Relaxed structures from a DFT study of a free-standing (110) film of 8 cation layers cut from polar orthorhombic (Pca21) HfO2; polar axis c, with 3 × (O replaced by 2 F) on each face per 36 Å² cell

They can include metastable forms, forms that only their symmetry keeps from distorting, and reference structures, such as a clean host or a free molecule. Many lattices were held, and may come from another functional. Learned potentials proposed many of the starting structures, and made any amorphous part.

A film (12 F, 16 Hf and 26 O atoms), relaxed in r2SCAN+rVV10:
54
Lattice="5.0381 0 0 0 7.2419 0 0 0 30.6" pbc="T T F"
F 1.765 3.241 7.019
F 1.117 7.123 7.146
F 2.57 1.372 8.776
Hf 1.369 3.308 8.847
F 4.551 4.208 8.756
F 4.13 6.585 8.775
Hf 1.07 7.115 9.028
O 1.892 5.256 9.215
O 0.222 1.74 9.504
O 2.79 3.218 10.365
Hf 3.556 5.236 10.423
Hf 3.728 1.458 10.786
O 2.422 7.124 10.84
O 4.953 6.772 11.021
F 0.287 4.059 11.054
O 0.006 1.794 12.356
O 2.977 4.775 12.368
Hf 1.23 0.025 12.61
O 2.511 1.862 12.602
Hf 1.311 3.554 12.81
O 0.568 5.47 13.308
O 3.076 7.001 13.727
Hf 3.79 1.687 14.245
Hf 3.787 5.215 14.309
O 0.536 0.605 14.542
O 0.022 3.351 14.478
O 2.532 3.524 14.574
O 0.014 5.503 16.023
O 3.055 1.179 16.056
O 2.542 5.675 16.118
Hf 1.269 3.811 16.288
Hf 1.272 0.097 16.352
O 0.558 2.025 16.87
O 3.091 3.557 17.286
Hf 3.831 5.473 17.787
Hf 3.751 1.759 17.988
O 5.033 7.165 17.996
O 0.461 4.253 18.23
O 2.528 7.232 18.242
F 2.813 4.965 19.543
O 2.437 2.255 19.575
Hf 1.213 0.328 19.812
O 4.945 1.904 19.757
Hf 1.042 3.792 20.174
O 0.279 5.809 20.235
O 2.75 0.046 21.09
O 4.417 3.771 21.383
Hf 3.595 1.913 21.569
F 0.059 0.414 21.822
F 1.618 2.444 21.823
F 2.039 4.821 21.843
Hf 3.894 5.72 21.752
F 3.648 1.903 23.451
F 4.287 5.792 23.581

A film (12 F, 16 Hf and 26 O atoms), relaxed in r2SCAN+rVV10:
54
Lattice="5.0381 0 0 0 7.2419 0 0 0 30.5" pbc="T T F"
F 1.385 3.339 7.021
F 1.383 7.201 7.01
F 4.191 4.02 8.645
F 2.534 1.649 8.716
F 4.298 6.46 8.722
Hf 1.088 3.36 8.875
Hf 1.213 7.194 8.873
O 1.797 5.28 9.161
O 0.135 1.604 9.405
Hf 3.496 5.22 10.354
O 2.376 3.312 10.547
O 2.59 0.047 10.694
Hf 3.722 1.814 10.788
F 0.142 6.524 10.909
O 4.891 3.781 11.006
O 2.712 5.134 12.24
O 0.073 1.5 12.265
Hf 1.283 3.609 12.518
O 2.581 1.907 12.64
Hf 1.464 7.135 12.61
O 0.439 5.469 13.161
O 3.082 7.003 13.86
Hf 3.928 1.668 14.199
O 0.082 3.332 14.283
Hf 3.872 5.224 14.373
O 0.594 0.477 14.493
O 2.579 3.646 14.472
O 3.112 1.3 16.007
O 0.057 5.373 16.029
Hf 1.353 3.796 16.125
O 2.599 5.688 16.215
Hf 1.408 0.111 16.301
O 0.562 2.018 16.638
O 2.958 3.55 17.337
Hf 3.983 1.885 17.89
O 0.06 7.113 17.86
Hf 3.801 5.41 17.981
O 2.591 0.279 18.235
O 0.19 3.883 18.262
O 2.371 5.239 19.493
F 2.66 2.497 19.59
Hf 1.202 7.204 19.712
O 0.069 1.729 19.806
O 4.894 5.707 19.953
Hf 0.975 3.799 20.146
O 2.653 0.173 21.095
O 4.316 3.739 21.34
Hf 3.732 1.824 21.627
Hf 3.606 5.659 21.625
F 0.016 0.126 21.784
F 1.778 2.557 21.777
F 1.672 4.997 21.854
F 3.903 1.816 23.49
F 3.9 5.681 23.479
